Relaxed surfaces of In2O3 (Ia-3)

Miller indices refer to the conventional cell with roughly a = 10.2 Å. A slab's termination, or an adsorbate's site, needn't be the most stable one. Unless it was free, the lattice is the bulk crystal's, which may come from another functional.

A (111) slab (48 In and 72 O atoms), relaxed in r2SCAN:
120
Lattice="14.3653 0 0 7.1827 12.4407 0 0 0 22.2797" pbc="T T F"
O 5.477 3.081 7.163
O 8.959 3.203 7.163
O 7.112 6.157 7.163
O 7.427 0.044 7.531
O 3.507 5.987 7.531
O 10.614 6.41 7.531
O 14.55 6.301 7.631
O 12.547 9.13 7.631
O 15.999 9.45 7.631
O 16.249 3.331 7.676
O 9.126 9.144 7.676
O 17.721 12.407 7.676
In 7.183 4.147 7.943
In 12.561 7.028 8.017
In 16.364 7.364 8.017
In 14.171 10.489 8.017
In 5.718 1.216 8.125
In 10.453 4.344 8.125
In 5.377 6.881 8.125
In 8.993 1.341 8.249
In 3.848 3.982 8.249
In 8.707 7.117 8.249
In 14.471 4.233 8.265
In 10.796 10.233 8.265
In 17.829 10.416 8.265
In 12.268 0.831 8.493
In 1.768 1.401 8.493
O 14.003 1.997 8.526
In 7.512 10.209 8.493
O 20 11.128 8.526
O 9.093 11.756 8.526
O 12.478 4.838 8.751
O 18.302 8.387 8.751
O 12.316 11.657 8.751
O 3.848 1.827 9.013
O 10.859 2.419 9.013
O 6.841 8.195 9.013
O 7.218 2.273 9.229
O 5.542 5.053 9.229
O 8.788 5.114 9.229
O 16.02 7.276 10.124
O 12.656 7.37 10.124
O 14.42 10.236 10.124
O 14.694 4.216 10.398
O 10.669 10.048 10.398
O 17.733 10.618 10.398
O 9.168 0.764 10.542
O 3.261 4.119 10.542
O 9.119 7.558 10.542
O 12.482 0.726 10.63
O 1.57 1.268 10.63
O 7.495 10.447 10.63
In 12.804 5.294 10.921
In 17.744 8.441 10.921
In 12.549 11.146 10.921
In 14.055 2.193 10.997
In 19.804 11.076 10.997
In 9.237 11.613 10.997
In 3.591 2.073 11.14
In 10.774 2.073 11.14
In 7.183 8.294 11.14
In 14.365 8.294 11.14
In 7.492 1.954 11.283
In 5.129 4.975 11.283
In 8.927 5.512 11.283
In 16.182 5.442 11.359
In 10.987 8.147 11.359
In 15.927 11.293 11.359
O 5.613 2.879 11.65
O 9.066 3.421 11.65
O 6.87 6.14 11.65
O 3.922 0.028 11.738
O 12.38 3.383 11.738
O 5.246 9.03 11.738
O 10.998 5.97 11.881
O 18.062 6.539 11.881
O 14.037 12.372 11.881
O 14.311 6.352 12.156
O 16.074 9.218 12.156
O 12.71 9.312 12.156
O 14.33 1.874 13.051
O 8.823 11.534 13.051
O 19.943 11.473 13.051
O 10.689 1.728 13.267
O 3.335 2.32 13.267
O 7.524 8.393 13.267
O 16.414 4.931 13.529
O 10.429 8.201 13.529
O 16.253 11.75 13.529
O 7.545 2.15 13.753
In 5.414 2.746 13.786
In 9.28 3.316 13.786
O 5.272 4.832 13.753
O 8.731 5.459 13.753
In 6.853 6.379 13.786
In 3.335 0.165 14.031
In 12.555 2.806 14.031
In 10.901 6.172 14.015
In 17.935 6.355 14.015
In 5.658 9.47 14.031
In 14.26 12.355 14.015
In 15.83 2.931 14.155
In 8.988 9.707 14.155
In 18.278 12.244 14.155
In 0 0 14.336
In 14.56 6.098 14.263
In 12.367 9.223 14.263
In 16.169 9.56 14.263
O 5.299 0.816 14.603
O 11.009 4.181 14.603
O 12.732 7.138 14.649
O 5.24 7.444 14.603
O 16.183 7.457 14.649
O 14.181 10.287 14.649
O 14.121 4.103 14.749
O 18.117 10.178 14.749
O 10.858 10.601 14.749
O 12.589 0.944 15.116
O 1.705 1.066 15.116
O 7.253 10.431 15.116

A (111) slab with OH added as an adsorbate (1 H, 48 In and 73 O atoms, net moment 1 μB), relaxed in r2SCAN with the first 62 atoms held:
122
Lattice="14.3653 0 0 7.1827 12.4407 0 0 0 22.2797" pbc="T T F"
O 5.477 3.081 5.913
O 8.959 3.203 5.913
O 7.112 6.157 5.913
O 7.427 0.044 6.281
O 3.507 5.987 6.281
O 10.614 6.41 6.281
O 16.249 3.331 6.426
O 14.55 6.301 6.381
O 9.126 9.144 6.426
O 12.547 9.13 6.381
O 15.999 9.45 6.381
O 17.721 12.407 6.426
In 7.183 4.147 6.693
In 12.561 7.028 6.767
In 16.364 7.364 6.767
In 14.171 10.489 6.767
In 5.718 1.216 6.875
In 10.453 4.344 6.875
In 5.377 6.881 6.875
In 8.993 1.341 6.999
In 3.848 3.982 6.999
In 14.471 4.233 7.015
In 8.707 7.117 6.999
In 10.796 10.233 7.015
In 17.829 10.416 7.015
In 12.268 0.831 7.243
In 1.768 1.401 7.243
In 7.512 10.209 7.243
O 14.003 1.997 7.276
O 20 11.128 7.276
O 9.093 11.756 7.276
O 12.478 4.838 7.501
O 18.302 8.387 7.501
O 12.316 11.657 7.501
O 3.848 1.827 7.763
O 10.859 2.419 7.763
O 6.841 8.195 7.763
O 7.218 2.273 7.979
O 5.542 5.053 7.979
O 8.788 5.114 7.979
O 16.02 7.276 8.874
O 12.656 7.37 8.874
O 14.42 10.236 8.874
O 14.694 4.216 9.148
O 10.669 10.048 9.148
O 17.733 10.618 9.148
O 9.168 0.764 9.292
O 3.261 4.119 9.292
O 9.119 7.558 9.292
O 12.482 0.726 9.38
O 1.57 1.268 9.38
O 7.495 10.447 9.38
In 14.055 2.193 9.747
In 12.804 5.294 9.671
In 17.744 8.441 9.671
In 12.549 11.146 9.671
In 19.804 11.076 9.747
In 9.237 11.613 9.747
In 3.591 2.073 9.89
In 10.774 2.073 9.89
In 7.183 8.294 9.89
In 14.365 8.294 9.89
In 7.48 1.954 10.036
In 5.112 4.995 10.048
In 8.919 5.509 10.031
In 16.186 5.476 10.043
In 10.99 8.138 10.102
In 15.926 11.292 10.109
O 5.587 2.843 10.409
O 9.065 3.415 10.4
O 6.883 6.154 10.381
O 3.92 0.019 10.485
O 12.416 3.359 10.524
O 5.251 9.045 10.488
O 10.99 5.953 10.628
O 14.032 12.369 10.637
O 18.072 6.554 10.664
O 14.231 6.396 10.887
O 16.07 9.224 10.901
O 12.698 9.323 10.904
O 19.906 11.475 11.794
O 8.819 11.577 11.818
O 14.452 1.911 11.885
O 10.697 1.733 12.018
O 3.298 2.253 12.046
O 16.276 4.978 12.05
O 7.503 8.397 12.025
O 10.408 8.212 12.265
O 16.253 11.742 12.278
O 5.312 4.807 12.384
O 7.541 2.147 12.52
In 9.281 3.314 12.538
O 8.724 5.46 12.507
In 6.831 6.373 12.521
In 5.392 2.747 12.565
In 3.409 0.123 12.692
In 12.594 2.834 12.812
In 10.88 6.176 12.762
In 5.611 9.417 12.782
In 14.277 12.352 12.769
In 17.891 6.136 12.911
In 8.964 9.705 12.899
In 18.25 12.25 12.909
In 14.533 6.127 12.977
In 12.364 9.218 13.007
In 16.171 9.512 13.013
In 21.473 12.419 12.999
In 15.968 3.157 13.059
O 5.307 0.802 13.363
O 11.013 4.182 13.351
O 12.695 7.146 13.411
O 5.201 7.386 13.354
O 16.166 7.427 13.415
O 14.18 10.279 13.393
O 18.106 10.18 13.506
O 10.841 10.602 13.491
O 14.12 4.143 13.563
O 7.225 10.448 13.839
O 12.589 0.951 13.857
O 1.677 1.074 13.867
O 3.075 4.35 14.269
H 2.988 4.438 15.223

A (111) slab with OH added as an adsorbate (1 H, 48 In and 73 O atoms, net moment 1 μB), relaxed in r2SCAN with the first 62 atoms held:
122
Lattice="14.3653 0 0 7.1827 12.4407 0 0 0 22.2797" pbc="T T F"
O 5.477 3.081 5.913
O 8.959 3.203 5.913
O 7.112 6.157 5.913
O 7.427 0.044 6.281
O 3.507 5.987 6.281
O 10.614 6.41 6.281
O 16.249 3.331 6.426
O 14.55 6.301 6.381
O 9.126 9.144 6.426
O 12.547 9.13 6.381
O 15.999 9.45 6.381
O 17.721 12.407 6.426
In 7.183 4.147 6.693
In 12.561 7.028 6.767
In 16.364 7.364 6.767
In 14.171 10.489 6.767
In 5.718 1.216 6.875
In 10.453 4.344 6.875
In 5.377 6.881 6.875
In 8.993 1.341 6.999
In 3.848 3.982 6.999
In 14.471 4.233 7.015
In 8.707 7.117 6.999
In 10.796 10.233 7.015
In 17.829 10.416 7.015
In 12.268 0.831 7.243
In 1.768 1.401 7.243
In 7.512 10.209 7.243
O 14.003 1.997 7.276
O 20 11.128 7.276
O 9.093 11.756 7.276
O 12.478 4.838 7.501
O 18.302 8.387 7.501
O 12.316 11.657 7.501
O 3.848 1.827 7.763
O 10.859 2.419 7.763
O 6.841 8.195 7.763
O 7.218 2.273 7.979
O 5.542 5.053 7.979
O 8.788 5.114 7.979
O 16.02 7.276 8.874
O 12.656 7.37 8.874
O 14.42 10.236 8.874
O 14.694 4.216 9.148
O 10.669 10.048 9.148
O 17.733 10.618 9.148
O 9.168 0.764 9.292
O 3.261 4.119 9.292
O 9.119 7.558 9.292
O 12.482 0.726 9.38
O 1.57 1.268 9.38
O 7.495 10.447 9.38
In 14.055 2.193 9.747
In 12.804 5.294 9.671
In 17.744 8.441 9.671
In 12.549 11.146 9.671
In 19.804 11.076 9.747
In 9.237 11.613 9.747
In 3.591 2.073 9.89
In 10.774 2.073 9.89
In 7.183 8.294 9.89
In 14.365 8.294 9.89
In 7.499 1.945 10.047
In 5.118 4.974 10.047
In 8.931 5.521 10.047
In 16.178 5.451 10.096
In 10.997 8.145 10.096
In 15.921 11.285 10.096
O 5.608 2.857 10.418
O 9.088 3.428 10.417
O 6.853 6.157 10.416
O 3.912 0.027 10.493
O 12.386 3.375 10.493
O 5.249 9.039 10.494
O 11.044 5.989 10.609
O 18.021 6.57 10.608
O 14.03 12.322 10.608
O 14.304 6.357 10.901
O 16.074 9.21 10.901
O 12.718 9.315 10.901
O 14.318 1.867 11.806
O 8.823 11.547 11.806
O 19.954 11.466 11.806
O 10.695 1.73 12.042
O 3.334 2.315 12.042
O 7.52 8.396 12.042
O 7.609 1.981 12.292
O 5.094 4.862 12.29
O 16.369 4.944 12.264
O 8.844 5.596 12.293
O 10.462 8.232 12.264
O 16.264 11.704 12.264
In 5.559 2.827 12.608
In 9.14 3.4 12.607
In 6.851 6.215 12.606
In 10.921 6.177 12.733
In 17.92 6.37 12.733
In 14.253 12.335 12.733
In 3.387 0.197 12.765
In 12.503 2.837 12.765
In 5.658 9.408 12.766
In 15.823 2.957 12.872
In 9.016 9.7 12.872
In 18.258 12.223 12.872
In 0 0 13.025
In 14.551 6.101 13.003
In 12.372 9.229 13.003
In 16.171 9.552 13.003
O 5.332 0.868 13.373
O 10.948 4.184 13.373
O 12.733 7.14 13.404
O 5.268 7.389 13.373
O 16.18 7.458 13.404
O 14.182 10.284 13.404
O 14.09 4.097 13.485
O 18.138 10.154 13.485
O 10.868 10.631 13.485
O 12.583 0.933 13.849
O 1.699 1.076 13.849
O 7.177 4.144 13.83
O 7.265 10.43 13.849
H 7.179 4.145 14.793

A (111) slab with OH added as an adsorbate (1 H, 48 In and 73 O atoms, net moment 1 μB), relaxed in r2SCAN with the first 62 atoms held:
122
Lattice="14.3653 0 0 7.1827 12.4407 0 0 0 22.2797" pbc="T T F"
O 5.477 3.081 5.913
O 8.959 3.203 5.913
O 7.112 6.157 5.913
O 7.427 0.044 6.281
O 3.507 5.987 6.281
O 10.614 6.41 6.281
O 16.249 3.331 6.426
O 14.55 6.301 6.381
O 9.126 9.144 6.426
O 12.547 9.13 6.381
O 15.999 9.45 6.381
O 17.721 12.407 6.426
In 7.183 4.147 6.693
In 12.561 7.028 6.767
In 16.364 7.364 6.767
In 14.171 10.489 6.767
In 5.718 1.216 6.875
In 10.453 4.344 6.875
In 5.377 6.881 6.875
In 8.993 1.341 6.999
In 3.848 3.982 6.999
In 14.471 4.233 7.015
In 8.707 7.117 6.999
In 10.796 10.233 7.015
In 17.829 10.416 7.015
In 12.268 0.831 7.243
In 1.768 1.401 7.243
In 7.512 10.209 7.243
O 14.003 1.997 7.276
O 20 11.128 7.276
O 9.093 11.756 7.276
O 12.478 4.838 7.501
O 18.302 8.387 7.501
O 12.316 11.657 7.501
O 3.848 1.827 7.763
O 10.859 2.419 7.763
O 6.841 8.195 7.763
O 7.218 2.273 7.979
O 5.542 5.053 7.979
O 8.788 5.114 7.979
O 16.02 7.276 8.874
O 12.656 7.37 8.874
O 14.42 10.236 8.874
O 14.694 4.216 9.148
O 10.669 10.048 9.148
O 17.733 10.618 9.148
O 9.168 0.764 9.292
O 3.261 4.119 9.292
O 9.119 7.558 9.292
O 12.482 0.726 9.38
O 1.57 1.268 9.38
O 7.495 10.447 9.38
In 14.055 2.193 9.747
In 12.804 5.294 9.671
In 17.744 8.441 9.671
In 12.549 11.146 9.671
In 19.804 11.076 9.747
In 9.237 11.613 9.747
In 3.591 2.073 9.89
In 10.774 2.073 9.89
In 7.183 8.294 9.89
In 14.365 8.294 9.89
In 7.487 1.957 10.031
In 8.918 5.508 10.049
In 5.168 5.004 10.061
In 16.193 5.442 10.11
In 10.999 8.133 10.078
In 15.923 11.296 10.103
O 5.611 2.893 10.411
O 9.069 3.393 10.375
O 3.89 0.008 10.519
O 12.39 3.372 10.498
O 6.874 6.201 10.488
O 19.585 9.045 10.473
O 11.011 5.948 10.623
O 18.072 6.541 10.636
O 14.025 12.379 10.627
O 14.325 6.351 10.906
O 16.079 9.223 10.904
O 12.74 9.331 10.898
O 14.359 1.904 11.792
O 19.967 11.47 11.814
O 8.801 11.423 11.88
O 10.704 1.727 12.018
O 3.341 2.305 12.019
O 7.46 8.574 11.956
O 10.5 8.193 12.171
O 16.438 4.933 12.282
O 16.257 11.754 12.271
O 8.775 5.415 12.358
O 7.546 2.139 12.513
In 9.285 3.306 12.516
In 5.414 2.763 12.554
O 5.33 4.853 12.573
In 7.037 6.531 12.718
In 5.554 9.442 12.674
In 3.337 0.106 12.806
In 12.559 2.843 12.784
In 10.852 6.185 12.786
In 17.997 6.32 12.77
In 14.262 12.361 12.761
In 15.865 2.949 12.91
In 18.278 12.262 12.908
In 14.385 0.077 12.994
In 14.576 6.107 13.013
In 12.392 9.202 12.998
In 16.163 9.552 13.008
In 9.051 9.481 13.052
O 5.29 0.804 13.347
O 11.002 4.18 13.371
O 12.735 7.125 13.404
O 5.261 7.472 13.37
O 16.221 7.452 13.392
O 14.189 10.291 13.404
O 14.146 4.105 13.505
O 18.11 10.2 13.501
O 10.857 10.538 13.562
O 12.618 0.953 13.845
O 1.715 1.059 13.859
O 7.221 10.47 13.871
O 8.555 7.586 14.179
H 8.334 7.661 15.112

A (111) slab with OH added as an adsorbate (1 H, 48 In and 73 O atoms), relaxed in r2SCAN with the first 62 atoms held:
122
Lattice="14.3653 0 0 7.1827 12.4407 0 0 0 22.2797" pbc="T T F"
O 5.477 3.081 5.913
O 8.959 3.203 5.913
O 7.112 6.157 5.913
O 7.427 0.044 6.281
O 3.507 5.987 6.281
O 10.614 6.41 6.281
O 16.249 3.331 6.426
O 14.55 6.301 6.381
O 9.126 9.144 6.426
O 12.547 9.13 6.381
O 15.999 9.45 6.381
O 17.721 12.407 6.426
In 7.183 4.147 6.693
In 12.561 7.028 6.767
In 16.364 7.364 6.767
In 14.171 10.489 6.767
In 5.718 1.216 6.875
In 10.453 4.344 6.875
In 5.377 6.881 6.875
In 8.993 1.341 6.999
In 3.848 3.982 6.999
In 14.471 4.233 7.015
In 8.707 7.117 6.999
In 10.796 10.233 7.015
In 17.829 10.416 7.015
In 12.268 0.831 7.243
In 1.768 1.401 7.243
In 7.512 10.209 7.243
O 14.003 1.997 7.276
O 20 11.128 7.276
O 9.093 11.756 7.276
O 12.478 4.838 7.501
O 18.302 8.387 7.501
O 12.316 11.657 7.501
O 3.848 1.827 7.763
O 10.859 2.419 7.763
O 6.841 8.195 7.763
O 7.218 2.273 7.979
O 5.542 5.053 7.979
O 8.788 5.114 7.979
O 16.02 7.276 8.874
O 12.656 7.37 8.874
O 14.42 10.236 8.874
O 14.694 4.216 9.148
O 10.669 10.048 9.148
O 17.733 10.618 9.148
O 9.168 0.764 9.292
O 3.261 4.119 9.292
O 9.119 7.558 9.292
O 12.482 0.726 9.38
O 1.57 1.268 9.38
O 7.495 10.447 9.38
In 14.055 2.193 9.747
In 12.804 5.294 9.671
In 17.744 8.441 9.671
In 12.549 11.146 9.671
In 19.804 11.076 9.747
In 9.237 11.613 9.747
In 3.591 2.073 9.89
In 10.774 2.073 9.89
In 7.183 8.294 9.89
In 14.365 8.294 9.89
In 7.49 1.952 10.027
In 5.133 4.98 10.032
In 8.931 5.507 10.029
In 16.179 5.445 10.091
In 11.003 8.136 10.084
In 15.919 11.293 10.104
O 5.617 2.884 10.406
O 9.064 3.419 10.42
O 6.876 6.181 10.441
O 3.903 0.017 10.514
O 12.383 3.377 10.501
O 5.241 9.021 10.474
O 10.995 5.955 10.633
O 18.068 6.543 10.642
O 14.028 12.375 10.641
O 14.304 6.353 10.911
O 16.083 9.214 10.913
O 12.719 9.312 10.907
O 14.337 1.897 11.799
O 8.778 11.517 11.821
O 20.011 11.384 11.875
O 10.713 1.718 12.025
O 3.343 2.323 12.017
O 7.449 8.516 12.13
O 10.44 8.178 12.239
O 16.39 4.918 12.258
O 16.264 11.744 12.27
O 7.553 2.14 12.524
In 5.427 2.744 12.544
O 5.276 4.823 12.513
O 8.735 5.474 12.536
In 9.276 3.31 12.553
In 6.854 6.366 12.58
In 5.449 9.345 12.647
In 3.36 0.179 12.782
In 12.55 2.816 12.787
In 10.905 6.154 12.768
In 17.908 6.299 12.77
In 9.085 9.683 12.834
In 14.269 12.363 12.774
In 15.849 2.952 12.913
In 18.274 12.237 12.899
In 14.392 0.088 13.009
In 14.544 6.093 13.016
In 12.402 9.211 13.008
In 16.133 9.542 13.02
O 5.305 0.823 13.378
O 11.003 4.163 13.378
O 12.718 7.131 13.418
O 5.201 7.392 13.375
O 16.175 7.438 13.412
O 14.183 10.299 13.427
O 14.119 4.092 13.519
O 18.079 10.174 13.538
O 10.891 10.605 13.459
O 12.612 0.903 13.868
O 1.723 1.08 13.858
O 7.735 10.707 14.283
O 6.571 9.881 14.61
H 6.086 10.457 15.22

A (111) slab with OH added as an adsorbate (1 H, 48 In and 73 O atoms), relaxed in r2SCAN with the first 62 atoms held:
122
Lattice="14.3653 0 0 7.1827 12.4407 0 0 0 22.2797" pbc="T T F"
O 5.477 3.081 5.913
O 8.959 3.203 5.913
O 7.112 6.157 5.913
O 7.427 0.044 6.281
O 3.507 5.987 6.281
O 10.614 6.41 6.281
O 16.249 3.331 6.426
O 14.55 6.301 6.381
O 9.126 9.144 6.426
O 12.547 9.13 6.381
O 15.999 9.45 6.381
O 17.721 12.407 6.426
In 7.183 4.147 6.693
In 12.561 7.028 6.767
In 16.364 7.364 6.767
In 14.171 10.489 6.767
In 5.718 1.216 6.875
In 10.453 4.344 6.875
In 5.377 6.881 6.875
In 8.993 1.341 6.999
In 3.848 3.982 6.999
In 14.471 4.233 7.015
In 8.707 7.117 6.999
In 10.796 10.233 7.015
In 17.829 10.416 7.015
In 12.268 0.831 7.243
In 1.768 1.401 7.243
In 7.512 10.209 7.243
O 14.003 1.997 7.276
O 20 11.128 7.276
O 9.093 11.756 7.276
O 12.478 4.838 7.501
O 18.302 8.387 7.501
O 12.316 11.657 7.501
O 3.848 1.827 7.763
O 10.859 2.419 7.763
O 6.841 8.195 7.763
O 7.218 2.273 7.979
O 5.542 5.053 7.979
O 8.788 5.114 7.979
O 16.02 7.276 8.874
O 12.656 7.37 8.874
O 14.42 10.236 8.874
O 14.694 4.216 9.148
O 10.669 10.048 9.148
O 17.733 10.618 9.148
O 9.168 0.764 9.292
O 3.261 4.119 9.292
O 9.119 7.558 9.292
O 12.482 0.726 9.38
O 1.57 1.268 9.38
O 7.495 10.447 9.38
In 14.055 2.193 9.747
In 12.804 5.294 9.671
In 17.744 8.441 9.671
In 12.549 11.146 9.671
In 19.804 11.076 9.747
In 9.237 11.613 9.747
In 3.591 2.073 9.89
In 10.774 2.073 9.89
In 7.183 8.294 9.89
In 14.365 8.294 9.89
In 7.488 1.952 10.027
In 5.131 4.982 10.03
In 8.93 5.507 10.029
In 16.181 5.445 10.101
In 11.003 8.135 10.082
In 15.921 11.293 10.106
O 5.609 2.882 10.414
O 9.06 3.418 10.417
O 6.874 6.168 10.435
O 3.899 0.015 10.524
O 12.383 3.378 10.505
O 5.243 9.03 10.498
O 10.997 5.954 10.632
O 18.07 6.543 10.645
O 14.029 12.376 10.642
O 14.307 6.352 10.914
O 16.08 9.217 10.913
O 12.717 9.316 10.91
O 14.355 1.92 11.794
O 20.005 11.424 11.846
O 8.768 11.506 11.826
O 10.703 1.723 12.024
O 3.33 2.311 12.034
O 7.483 8.483 12.082
O 10.457 8.178 12.241
O 16.407 4.928 12.276
O 16.266 11.743 12.282
O 7.545 2.144 12.529
O 5.272 4.831 12.53
O 8.741 5.473 12.526
In 5.42 2.746 12.553
In 9.274 3.312 12.551
In 6.86 6.363 12.573
In 5.546 9.4 12.699
In 3.349 0.169 12.787
In 12.55 2.836 12.782
In 10.915 6.155 12.768
In 17.93 6.331 12.778
In 9.081 9.664 12.824
In 14.269 12.363 12.777
In 15.851 2.954 12.933
In 18.279 12.248 12.912
In 14.365 0.103 12.964
In 14.562 6.101 13.021
In 12.403 9.213 13.013
In 16.158 9.553 13.018
O 5.297 0.815 13.376
O 11.001 4.169 13.381
O 12.731 7.131 13.42
O 5.242 7.428 13.382
O 16.192 7.453 13.417
O 14.186 10.298 13.425
O 14.128 4.099 13.529
O 18.12 10.183 13.509
O 10.861 10.592 13.497
O 12.616 0.943 13.851
O 1.692 1.042 13.878
O 7.328 10.471 13.993
O 7.343 10.395 15.45
H 7.751 11.243 15.678

A (111) slab (48 In and 72 O atoms), relaxed in HSE06+D4 with the first 62 atoms held:
120
Lattice="14.3653 0 0 7.1827 12.4407 0 0 0 22.2797" pbc="T T F"
O 5.477 3.081 5.913
O 8.959 3.203 5.913
O 7.112 6.157 5.913
O 7.427 0.044 6.281
O 3.507 5.987 6.281
O 10.614 6.41 6.281
O 16.249 3.331 6.426
O 14.55 6.301 6.381
O 9.126 9.144 6.426
O 12.547 9.13 6.381
O 15.999 9.45 6.381
O 17.721 12.407 6.426
In 7.183 4.147 6.693
In 12.561 7.028 6.767
In 16.364 7.364 6.767
In 14.171 10.489 6.767
In 5.718 1.216 6.875
In 10.453 4.344 6.875
In 5.377 6.881 6.875
In 8.993 1.341 6.999
In 3.848 3.982 6.999
In 14.471 4.233 7.015
In 8.707 7.117 6.999
In 10.796 10.233 7.015
In 17.829 10.416 7.015
In 12.268 0.831 7.243
In 1.768 1.401 7.243
In 7.512 10.209 7.243
O 14.003 1.997 7.276
O 20 11.128 7.276
O 9.093 11.756 7.276
O 12.478 4.838 7.501
O 18.302 8.387 7.501
O 12.316 11.657 7.501
O 3.848 1.827 7.763
O 10.859 2.419 7.763
O 6.841 8.195 7.763
O 7.218 2.273 7.979
O 5.542 5.053 7.979
O 8.788 5.114 7.979
O 16.02 7.276 8.874
O 12.656 7.37 8.874
O 14.42 10.236 8.874
O 14.694 4.216 9.148
O 10.669 10.048 9.148
O 17.733 10.618 9.148
O 9.168 0.764 9.292
O 3.261 4.119 9.292
O 9.119 7.558 9.292
O 12.482 0.726 9.38
O 1.57 1.268 9.38
O 7.495 10.447 9.38
In 14.055 2.193 9.747
In 12.804 5.294 9.671
In 17.744 8.441 9.671
In 12.549 11.146 9.671
In 19.804 11.076 9.747
In 9.237 11.613 9.747
In 3.591 2.073 9.89
In 10.774 2.073 9.89
In 7.183 8.294 9.89
In 14.365 8.294 9.89
In 7.499 1.957 10.014
In 5.128 4.968 10.014
In 8.921 5.516 10.014
In 16.184 5.443 10.076
In 10.987 8.144 10.076
In 15.925 11.294 10.076
O 5.616 2.876 10.372
O 9.067 3.425 10.372
O 6.866 6.139 10.372
O 3.918 0.026 10.472
O 12.384 3.38 10.472
O 5.246 9.035 10.472
O 10.994 5.964 10.597
O 18.068 6.539 10.597
O 14.034 12.378 10.597
O 14.311 6.352 10.877
O 16.075 9.218 10.877
O 12.711 9.312 10.877
O 14.33 1.875 11.779
O 8.824 11.534 11.779
O 19.942 11.472 11.779
O 10.684 1.734 11.994
O 3.342 2.321 11.994
O 7.522 8.386 11.994
O 16.42 4.928 12.23
O 10.423 8.197 12.23
O 16.253 11.757 12.23
O 7.552 2.161 12.464
In 5.425 2.741 12.492
In 9.279 3.328 12.492
O 5.278 4.82 12.464
O 8.718 5.46 12.464
In 6.844 6.372 12.492
In 3.341 0.163 12.747
In 12.554 2.811 12.747
In 10.901 6.179 12.711
In 17.929 6.351 12.711
In 5.654 9.466 12.747
In 14.266 12.351 12.711
In 15.831 2.929 12.85
In 8.987 9.706 12.85
In 18.278 12.246 12.85
In 14.558 6.099 12.965
In 12.368 9.224 12.965
In 16.17 9.558 12.965
In 0 0 13.055
O 5.31 0.813 13.291
O 11.007 4.192 13.291
O 12.729 7.143 13.337
O 5.231 7.436 13.291
O 16.18 7.452 13.337
O 14.187 10.286 13.337
O 14.129 4.108 13.434
O 18.108 10.182 13.434
O 10.859 10.591 13.434
O 12.587 0.945 13.807
O 1.707 1.067 13.807
O 7.253 10.428 13.807

A (111) slab with OH added as an adsorbate (1 H, 48 In and 73 O atoms, net moment 1 μB), relaxed in HSE06+D4 with the first 62 atoms held:
122
Lattice="14.3653 0 0 7.1827 12.4407 0 0 0 22.2797" pbc="T T F"
O 5.477 3.081 5.913
O 8.959 3.203 5.913
O 7.112 6.157 5.913
O 7.427 0.044 6.281
O 3.507 5.987 6.281
O 10.614 6.41 6.281
O 16.249 3.331 6.426
O 14.55 6.301 6.381
O 9.126 9.144 6.426
O 12.547 9.13 6.381
O 15.999 9.45 6.381
O 17.721 12.407 6.426
In 7.183 4.147 6.693
In 12.561 7.028 6.767
In 16.364 7.364 6.767
In 14.171 10.489 6.767
In 5.718 1.216 6.875
In 10.453 4.344 6.875
In 5.377 6.881 6.875
In 8.993 1.341 6.999
In 3.848 3.982 6.999
In 14.471 4.233 7.015
In 8.707 7.117 6.999
In 10.796 10.233 7.015
In 17.829 10.416 7.015
In 12.268 0.831 7.243
In 1.768 1.401 7.243
In 7.512 10.209 7.243
O 14.003 1.997 7.276
O 20 11.128 7.276
O 9.093 11.756 7.276
O 12.478 4.838 7.501
O 18.302 8.387 7.501
O 12.316 11.657 7.501
O 3.848 1.827 7.763
O 10.859 2.419 7.763
O 6.841 8.195 7.763
O 7.218 2.273 7.979
O 5.542 5.053 7.979
O 8.788 5.114 7.979
O 16.02 7.276 8.874
O 12.656 7.37 8.874
O 14.42 10.236 8.874
O 14.694 4.216 9.148
O 10.669 10.048 9.148
O 17.733 10.618 9.148
O 9.168 0.764 9.292
O 3.261 4.119 9.292
O 9.119 7.558 9.292
O 12.482 0.726 9.38
O 1.57 1.268 9.38
O 7.495 10.447 9.38
In 14.055 2.193 9.747
In 12.804 5.294 9.671
In 17.744 8.441 9.671
In 12.549 11.146 9.671
In 19.804 11.076 9.747
In 9.237 11.613 9.747
In 3.591 2.073 9.89
In 10.774 2.073 9.89
In 7.183 8.294 9.89
In 14.365 8.294 9.89
In 7.486 1.958 10.019
In 5.112 4.992 10.029
In 8.916 5.513 10.014
In 16.19 5.477 10.006
In 10.99 8.136 10.072
In 15.925 11.293 10.078
O 5.587 2.838 10.382
O 9.064 3.419 10.373
O 6.881 6.153 10.354
O 3.92 0.015 10.466
O 12.415 3.36 10.5
O 5.252 9.049 10.472
O 10.985 5.953 10.595
O 18.082 6.554 10.629
O 14.03 12.374 10.603
O 14.225 6.4 10.86
O 16.07 9.225 10.872
O 12.698 9.324 10.876
O 19.899 11.473 11.769
O 8.827 11.59 11.803
O 14.461 1.906 11.86
O 10.689 1.736 11.993
O 3.295 2.237 12.027
O 16.279 4.99 11.997
O 7.503 8.393 12.002
O 10.402 8.212 12.219
O 16.255 11.748 12.231
O 5.317 4.797 12.346
O 7.548 2.156 12.475
In 5.397 2.745 12.518
In 9.282 3.323 12.493
O 8.715 5.461 12.469
In 6.827 6.368 12.477
In 3.437 0.109 12.649
In 10.879 6.181 12.71
In 5.606 9.411 12.747
In 14.289 12.353 12.715
In 12.599 2.839 12.763
In 8.964 9.707 12.848
In 14.531 6.134 12.929
In 17.887 6.138 12.853
In 18.247 12.251 12.858
In 21.461 12.418 12.948
In 15.961 3.172 12.979
In 12.368 9.216 12.96
In 16.171 9.51 12.967
O 5.324 0.804 13.301
O 11.013 4.19 13.283
O 5.199 7.378 13.292
O 14.185 10.281 13.331
O 12.691 7.152 13.352
O 16.16 7.428 13.354
O 18.099 10.182 13.443
O 10.847 10.591 13.429
O 14.125 4.153 13.491
O 12.586 0.952 13.793
O 1.699 1.063 13.845
O 7.225 10.447 13.774
O 3.069 4.356 14.201
H 3.022 4.422 15.155
